Relaxed structures: Fd-3m ZrMo2(110) on Fm-3m Au(111)

2 cells of ZrMo2(110) on 11 of Au(111), with [001] along [2-31]; the film is strained by +2.7% and −3.7% in the plane and +0.7% along its normal. The learned potential PET-MAD placed the film on the substrate, for up to three pairs of terminations. DFT then relaxed up to 6 Å on each side of the interface, with the rest of the substrate held and the rest of the film rigid, and the same atoms of each slab alone.

The interface (55 Au, 40 Mo and 20 Zr atoms), relaxed in r2SCAN+rVV10:
115
Lattice="-1.4537 7.5535 0 -10.1757 -2.5178 0 0 0 38.4" pbc="T T F"
Au -10.174 -0.842 7.291
Au -7.267 -0.842 7.291
Au -4.36 -0.842 7.291
Au -8.721 1.676 7.291
Au -5.813 1.676 7.291
Au -2.906 1.676 7.291
Au -10.174 4.194 7.291
Au -7.267 4.194 7.291
Au -4.36 4.194 7.291
Au -1.452 4.194 7.291
Au -2.906 6.712 7.291
Au -8.722 -0.004 9.719
Au -5.814 -0.004 9.719
Au -2.907 -0.004 9.719
Au -10.176 2.514 9.719
Au -7.268 2.514 9.719
Au -4.361 2.514 9.719
Au -1.454 2.514 9.719
Au -8.722 5.032 9.719
Au -5.814 5.032 9.719
Au -2.907 5.032 9.719
Au -1.454 7.549 9.719
Au -8.722 -1.679 12.09
Au -10.176 0.839 12.09
Au -7.268 0.839 12.09
Au -4.361 0.839 12.09
Au -1.454 0.839 12.09
Au -8.722 3.357 12.09
Au -5.815 3.357 12.09
Au -2.907 3.357 12.09
Au -7.268 5.875 12.09
Au -4.361 5.875 12.09
Au -1.454 5.875 12.09
Au -7.266 4.156 14.323
Au -4.375 -0.741 14.394
Au -10.245 4.22 14.4
Au -4.296 4.16 14.351
Au -1.319 4.215 14.439
Au -10.152 -0.811 14.5
Au -5.805 1.689 14.456
Au -2.89 1.732 14.536
Au -2.917 6.848 14.478
Au -7.256 -0.827 14.594
Au -8.694 1.689 14.917
Au -5.741 5.069 16.473
Au -8.706 4.189 16.642
Au -2.839 5.083 16.566
Au -3.816 0.473 16.916
Au -1.532 2.578 16.883
Au -8.866 -0.829 16.961
Au -6.753 1.511 17.009
Au -0.948 -0.156 17.804
Au -9.676 2.004 17.791
Au -6.146 -1.302 17.937
Au -4.408 3.225 17.872
Zr -7.077 3.442 19.177
Zr -9.994 4.804 19.228
Zr -4.873 6.06 19.176
Mo -10.343 -0.333 19.306
Mo -7.834 0.377 19.325
Mo -5.237 0.959 19.307
Mo -2.698 1.56 19.282
Zr -1.985 4.616 19.259
Mo -6.164 -1.228 20.645
Mo -1.07 -0.015 20.601
Mo -9.435 1.932 20.593
Mo -4.351 3.166 20.62
Zr -8.884 -0.915 21.945
Zr -3.78 0.336 21.938
Zr -6.723 1.601 21.936
Zr -1.629 2.834 21.948
Mo -11.065 3.477 21.915
Mo -8.524 4.12 21.897
Mo -5.977 4.743 21.903
Mo -3.432 5.364 21.906
Mo -6.149 -1.241 23.322
Mo -1.065 0.011 23.315
Mo -9.437 1.919 23.313
Mo -4.353 3.174 23.316
Mo -10.339 -0.294 24.649
Mo -7.794 0.335 24.648
Mo -5.251 0.965 24.649
Mo -2.706 1.594 24.648
Zr -7.066 3.482 24.648
Zr -9.977 4.743 24.648
Zr -1.978 4.741 24.648
Zr -4.889 6.002 24.648
Mo -6.159 -1.239 25.999
Mo -1.072 0.02 25.999
Mo -9.429 1.909 25.998
Mo -4.341 3.168 25.998
Mo -11.063 3.485 27.322
Mo -8.518 4.114 27.326
Mo -5.975 4.744 27.322
Mo -3.431 5.373 27.326
Zr -8.884 -0.915 27.358
Zr -3.796 0.344 27.358
Zr -6.7 1.591 27.355
Zr -1.613 2.85 27.355
Mo -6.146 -1.262 28.679
Mo -1.058 -0.003 28.679
Mo -9.433 1.936 28.68
Mo -4.345 3.195 28.68
Mo -7.791 0.334 30.044
Mo -2.703 1.593 30.044
Zr -7.063 3.49 29.966
Zr -9.966 4.741 29.968
Zr -1.975 4.749 29.966
Zr -4.879 6 29.968
Mo -10.334 -0.296 30.051
Mo -5.246 0.963 30.051
Mo -6.136 -1.257 31.129
Mo -1.048 0.001 31.129
Mo -9.43 1.926 31.124
Mo -4.342 3.185 31.124

The strained slab of Fd-3m ZrMo2(110) alone (40 Mo and 20 Zr atoms), relaxed in r2SCAN+rVV10:
60
Lattice="-1.4537 7.5535 0 -10.1757 -2.5178 0 0 0 25.6" pbc="T T F"
Mo -10.297 -0.147 6.938
Mo -7.652 0.336 6.915
Mo -5.206 1.113 6.94
Mo -2.56 1.597 6.913
Zr -7.028 3.471 6.948
Zr -1.94 4.729 6.947
Zr -9.941 4.851 6.96
Zr -4.852 6.11 6.96
Mo -9.395 1.922 8.144
Mo -4.308 3.181 8.144
Mo -6.121 -1.184 8.161
Mo -1.033 0.074 8.161
Zr -8.844 -0.879 9.502
Zr -3.755 0.381 9.501
Zr -6.686 1.613 9.508
Zr -1.598 2.872 9.508
Mo -11.053 3.518 9.493
Mo -8.507 4.124 9.497
Mo -5.965 4.777 9.493
Mo -3.419 5.382 9.497
Mo -6.133 -1.208 10.885
Mo -1.045 0.051 10.885
Mo -9.41 1.935 10.88
Mo -4.322 3.194 10.88
Mo -10.314 -0.265 12.208
Mo -7.769 0.364 12.207
Mo -5.226 0.994 12.208
Mo -2.681 1.623 12.207
Zr -7.04 3.511 12.207
Zr -9.951 4.772 12.207
Zr -1.952 4.77 12.207
Zr -4.863 6.031 12.207
Mo -6.134 -1.21 13.558
Mo -1.046 0.049 13.558
Mo -9.404 1.938 13.557
Mo -4.316 3.197 13.557
Zr -8.859 -0.886 14.917
Zr -3.771 0.373 14.917
Zr -6.675 1.62 14.914
Zr -1.587 2.879 14.914
Mo -11.037 3.514 14.881
Mo -8.493 4.143 14.885
Mo -5.949 4.773 14.881
Mo -3.405 5.402 14.885
Mo -6.12 -1.233 16.238
Mo -1.032 0.026 16.238
Mo -9.408 1.966 16.238
Mo -4.32 3.224 16.238
Zr -7.037 3.519 17.525
Zr -9.941 4.77 17.527
Zr -1.949 4.778 17.525
Zr -4.853 6.029 17.527
Mo -10.308 -0.266 17.61
Mo -7.765 0.363 17.603
Mo -5.22 0.992 17.61
Mo -2.677 1.622 17.603
Mo -6.111 -1.228 18.688
Mo -1.023 0.031 18.688
Mo -9.404 1.955 18.683
Mo -4.316 3.214 18.683

The interface (55 Au, 40 Mo and 20 Zr atoms), relaxed in r2SCAN+rVV10:
115
Lattice="-1.4537 7.5535 0 -10.1757 -2.5178 0 0 0 38.4" pbc="T T F"
Au -10.174 -0.842 7.173
Au -7.267 -0.842 7.173
Au -4.36 -0.842 7.173
Au -8.721 1.676 7.173
Au -5.813 1.676 7.173
Au -2.906 1.676 7.173
Au -10.174 4.194 7.173
Au -7.267 4.194 7.173
Au -4.36 4.194 7.173
Au -1.452 4.194 7.173
Au -2.906 6.712 7.173
Au -8.722 -0.004 9.601
Au -5.814 -0.004 9.601
Au -2.907 -0.004 9.601
Au -10.176 2.514 9.601
Au -7.268 2.514 9.601
Au -4.361 2.514 9.601
Au -1.454 2.514 9.601
Au -8.722 5.032 9.601
Au -5.814 5.032 9.601
Au -2.907 5.032 9.601
Au -1.454 7.549 9.601
Au -8.722 -1.679 11.972
Au -10.176 0.839 11.972
Au -7.268 0.839 11.972
Au -4.361 0.839 11.972
Au -1.454 0.839 11.972
Au -8.722 3.357 11.972
Au -5.815 3.357 11.972
Au -2.907 3.357 11.972
Au -7.268 5.875 11.972
Au -4.361 5.875 11.972
Au -1.454 5.875 11.972
Au -8.771 1.953 14.192
Au -1.501 4.147 14.249
Au -4.328 4.182 14.243
Au -7.041 -0.972 14.278
Au -5.808 1.573 14.333
Au -0.412 1.553 14.327
Au -7.123 4.21 14.418
Au -4.23 -0.813 14.458
Au -10.247 4.36 14.501
Au -2.894 6.581 14.731
Au -3.099 1.696 15.256
Au -8.733 0.05 15.981
Au -5.428 3.18 16.617
Au -10.528 2.122 16.686
Au -8.046 2.984 16.801
Au -3.009 4.272 16.808
Au -3.12 -0.699 17.052
Au -6.056 0.32 17.054
Au -0.971 1.688 17.181
Au -9.655 5.278 17.17
Mo -3.639 1.874 18.131
Au -6.803 5.085 18.076
Au -1.817 6.37 18.13
Mo -8.752 0.829 18.465
Mo -7.122 -0.832 19.447
Mo -4.605 -0.14 19.424
Zr -6.378 2.333 19.421
Zr -1.335 3.621 19.447
Zr -4.217 4.935 19.419
Mo -9.665 -1.412 19.495
Mo -2.05 0.497 19.482
Zr -9.307 3.613 19.477
Mo -3.695 2.154 20.792
Mo -6.967 5.298 20.841
Mo -8.772 0.871 20.889
Mo -1.876 6.575 20.862
Zr -3.134 -0.712 22.143
Zr -6.026 0.541 22.137
Mo -5.305 3.697 22.125
Mo -2.777 4.339 22.126
Zr -8.207 -1.979 22.153
Zr -0.979 1.803 22.152
Mo -10.412 2.446 22.176
Mo -7.852 3.067 22.155
Mo -8.762 0.851 23.517
Mo -3.68 2.119 23.5
Mo -6.938 5.258 23.522
Mo -1.858 6.525 23.536
Mo -9.67 -1.347 24.859
Mo -7.125 -0.718 24.858
Mo -4.582 -0.088 24.859
Mo -2.037 0.541 24.858
Zr -6.397 2.429 24.858
Zr -9.308 3.69 24.858
Zr -1.309 3.688 24.858
Zr -4.22 4.949 24.858
Mo -8.763 0.874 26.192
Mo -3.675 2.133 26.192
Mo -6.939 5.253 26.191
Mo -1.851 6.511 26.191
Zr -6.035 0.513 27.527
Zr -0.947 1.772 27.527
Mo -10.413 2.456 27.54
Mo -7.838 3.075 27.546
Mo -5.325 3.715 27.54
Mo -2.75 4.334 27.546
Zr -8.194 -1.986 27.563
Zr -3.106 -0.727 27.563
Mo -8.747 0.83 28.824
Mo -3.659 2.089 28.824
Mo -6.929 5.243 29.009
Mo -1.841 6.502 29.009
Zr -6.36 2.262 30.137
Zr -1.272 3.521 30.137
Mo -9.661 -1.465 30.167
Mo -7.04 -0.86 30.207
Mo -4.573 -0.206 30.167
Mo -1.952 0.399 30.207
Zr -9.284 3.59 30.161
Zr -4.196 4.849 30.161
Mo -8.707 0.699 31.219
Mo -3.62 1.958 31.219

The strained slab of Fd-3m ZrMo2(110) alone (40 Mo and 20 Zr atoms), relaxed in r2SCAN+rVV10:
60
Lattice="-1.4537 7.5535 0 -10.1757 -2.5178 0 0 0 25.92" pbc="T T F"
Mo -8.782 0.818 6.523
Mo -3.695 2.078 6.521
Mo -9.711 -1.316 7.617
Mo -7.114 -0.756 7.567
Mo -4.621 -0.057 7.615
Mo -2.029 0.5 7.567
Zr -9.369 3.682 7.65
Zr -6.435 2.354 7.676
Zr -1.347 3.613 7.677
Zr -4.281 4.94 7.65
Mo -6.99 5.355 8.84
Mo -1.903 6.613 8.84
Mo -8.798 0.907 8.985
Mo -3.711 2.166 8.985
Zr -8.228 -1.936 10.241
Zr -3.14 -0.678 10.242
Zr -6.064 0.551 10.26
Zr -0.976 1.809 10.26
Mo -10.453 2.493 10.269
Mo -7.894 3.106 10.265
Mo -5.366 3.751 10.269
Mo -2.806 4.365 10.265
Mo -8.782 0.873 11.631
Mo -3.694 2.132 11.631
Mo -6.966 5.296 11.614
Mo -1.878 6.555 11.614
Mo -9.693 -1.311 12.959
Mo -7.148 -0.682 12.958
Mo -4.605 -0.052 12.959
Mo -2.06 0.577 12.958
Zr -6.419 2.464 12.959
Zr -9.33 3.725 12.959
Zr -1.331 3.723 12.959
Zr -4.243 4.984 12.959
Mo -8.786 0.91 14.293
Mo -3.698 2.169 14.293
Mo -6.962 5.288 14.291
Mo -1.874 6.547 14.291
Zr -6.058 0.548 15.627
Zr -0.97 1.807 15.627
Mo -10.436 2.491 15.641
Mo -7.861 3.11 15.646
Mo -5.348 3.75 15.641
Mo -2.773 4.369 15.646
Zr -8.217 -1.951 15.664
Zr -3.129 -0.692 15.664
Mo -8.77 0.865 16.924
Mo -3.682 2.124 16.924
Mo -6.952 5.278 17.109
Mo -1.864 6.537 17.109
Zr -6.383 2.297 18.237
Zr -1.295 3.556 18.237
Mo -9.684 -1.43 18.267
Mo -7.063 -0.825 18.307
Mo -4.596 -0.171 18.267
Mo -1.975 0.434 18.307
Zr -9.306 3.626 18.262
Zr -4.219 4.885 18.262
Mo -8.73 0.734 19.32
Mo -3.643 1.993 19.32

The interface (55 Au, 40 Mo and 20 Zr atoms), relaxed in r2SCAN+rVV10:
115
Lattice="-1.4537 7.5535 0 -10.1757 -2.5178 0 0 0 38.4" pbc="T T F"
Au -10.174 -0.842 7.397
Au -7.267 -0.842 7.397
Au -4.36 -0.842 7.397
Au -8.721 1.676 7.397
Au -5.813 1.676 7.397
Au -2.906 1.676 7.397
Au -10.174 4.194 7.397
Au -7.267 4.194 7.397
Au -4.36 4.194 7.397
Au -1.452 4.194 7.397
Au -2.906 6.712 7.397
Au -8.722 -0.004 9.825
Au -5.814 -0.004 9.825
Au -2.907 -0.004 9.825
Au -10.176 2.514 9.825
Au -7.268 2.514 9.825
Au -4.361 2.514 9.825
Au -1.454 2.514 9.825
Au -8.722 5.032 9.825
Au -5.814 5.032 9.825
Au -2.907 5.032 9.825
Au -1.454 7.549 9.825
Au -8.722 -1.679 12.196
Au -10.176 0.839 12.196
Au -7.268 0.839 12.196
Au -4.361 0.839 12.196
Au -1.454 0.839 12.196
Au -8.722 3.357 12.196
Au -5.815 3.357 12.196
Au -2.907 3.357 12.196
Au -7.268 5.875 12.196
Au -4.361 5.875 12.196
Au -1.454 5.875 12.196
Au -1.37 4.114 14.443
Au -4.266 -0.958 14.534
Au -7.256 -0.746 14.547
Au -3.037 1.611 14.539
Au -5.86 1.827 14.502
Au -10.277 4.108 14.522
Au -7.215 4.215 14.514
Au -10.048 -0.878 14.612
Au -2.92 6.836 14.637
Au -8.707 1.724 14.84
Au -4.296 4.183 14.761
Au -5.563 0.218 16.582
Au -1.527 2.408 16.648
Au -8.777 4.908 16.579
Au -2.481 5.119 16.732
Au -9.935 1.998 17.547
Au -7.175 2.563 17.482
Au -4.399 3.121 17.539
Au -2.943 0.459 17.917
Au -11.451 4.751 17.885
Au -8.034 -0.383 18.016
Au -6.35 5.513 18.016
Mo -5.552 0.947 19.121
Mo -0.565 2.313 19.109
Mo -8.837 4.187 19.117
Mo -3.653 5.359 19.087
Mo -1.382 0.057 20.235
Zr -1.027 5.115 20.243
Mo -9.037 -1.784 20.305
Mo -6.468 -1.209 20.262
Mo -3.899 -0.625 20.311
Zr -8.317 1.383 20.27
Zr -3.193 2.557 20.261
Zr -6.071 3.753 20.267
Mo -5.566 0.991 21.615
Mo -0.476 2.29 21.622
Mo -8.823 4.149 21.61
Mo -3.74 5.377 21.612
Zr -7.922 -0.569 22.961
Zr -2.828 0.672 22.961
Mo -9.743 1.962 22.979
Mo -7.193 2.572 22.976
Mo -4.645 3.187 22.979
Mo -2.108 3.836 22.976
Zr -6.468 5.71 22.962
Zr -1.385 6.992 22.955
Mo -5.56 1 24.307
Mo -0.472 2.259 24.307
Mo -8.829 4.147 24.307
Mo -3.741 5.406 24.307
Mo -9.012 -1.832 25.656
Mo -6.469 -1.202 25.657
Mo -3.924 -0.573 25.656
Mo -1.381 0.056 25.657
Zr -8.283 1.314 25.657
Zr -3.195 2.573 25.657
Zr -6.106 3.834 25.657
Zr -1.018 5.093 25.657
Mo -5.563 1.01 26.99
Mo -0.475 2.269 26.99
Mo -8.824 4.135 26.991
Mo -3.736 5.394 26.991
Zr -7.941 -0.579 28.315
Zr -2.853 0.68 28.315
Zr -6.441 5.733 28.314
Zr -1.353 6.992 28.314
Mo -9.737 1.941 28.355
Mo -7.193 2.577 28.353
Mo -4.65 3.2 28.355
Mo -2.105 3.836 28.353
Mo -10.586 -0.256 29.765
Mo -5.499 1.003 29.765
Mo -8.874 4.152 29.764
Mo -3.786 5.411 29.764
Mo -6.453 -1.18 30.713
Mo -1.365 0.079 30.713
Zr -8.248 1.261 30.869
Zr -3.16 2.52 30.869
Zr -6.126 3.909 30.866
Zr -1.038 5.168 30.866
Mo -8.984 -1.829 30.953
Mo -3.896 -0.57 30.953

The strained slab of Fd-3m ZrMo2(110) alone (40 Mo and 20 Zr atoms), relaxed in r2SCAN+rVV10:
60
Lattice="-1.4537 7.5535 0 -10.1757 -2.5178 0 0 0 25.6" pbc="T T F"
Mo -5.62 1.013 6.925
Mo -0.546 2.272 6.924
Mo -8.742 4.088 6.925
Mo -3.642 5.348 6.924
Mo -6.455 -1.227 7.889
Mo -1.366 0.032 7.891
Mo -8.998 -1.855 7.991
Mo -3.91 -0.599 7.991
Zr -8.278 1.29 8.077
Zr -3.193 2.55 8.076
Zr -6.084 3.809 8.077
Zr -0.994 5.068 8.076
Mo -0.461 2.248 9.349
Mo -3.726 5.369 9.35
Mo -5.549 0.989 9.35
Mo -8.814 4.11 9.351
Zr -7.9 -0.609 10.673
Zr -2.813 0.651 10.673
Mo -9.725 1.92 10.734
Mo -7.182 2.549 10.726
Mo -4.638 3.179 10.734
Mo -2.094 3.808 10.725
Zr -6.464 5.707 10.672
Zr -1.375 6.966 10.672
Mo -5.548 0.976 12.041
Mo -0.46 2.235 12.041
Mo -8.817 4.123 12.041
Mo -3.729 5.382 12.041
Mo -8.999 -1.856 13.39
Mo -6.457 -1.227 13.392
Mo -3.912 -0.598 13.39
Mo -1.369 0.032 13.392
Zr -8.271 1.29 13.391
Zr -3.183 2.549 13.391
Zr -6.094 3.81 13.391
Zr -1.006 5.069 13.391
Mo -5.551 0.986 14.724
Mo -0.463 2.245 14.724
Mo -8.812 4.111 14.726
Mo -3.724 5.37 14.726
Zr -7.928 -0.603 16.049
Zr -2.841 0.656 16.049
Zr -6.429 5.709 16.048
Zr -1.341 6.968 16.048
Mo -9.725 1.917 16.09
Mo -7.181 2.553 16.087
Mo -4.638 3.176 16.09
Mo -2.093 3.812 16.087
Mo -10.574 -0.28 17.499
Mo -5.486 0.979 17.499
Mo -8.862 4.128 17.499
Mo -3.774 5.387 17.499
Mo -6.44 -1.204 18.447
Mo -1.353 0.055 18.447
Zr -8.236 1.237 18.604
Zr -3.148 2.496 18.604
Zr -6.113 3.885 18.6
Zr -1.026 5.144 18.6
Mo -8.972 -1.853 18.687
Mo -3.884 -0.594 18.687
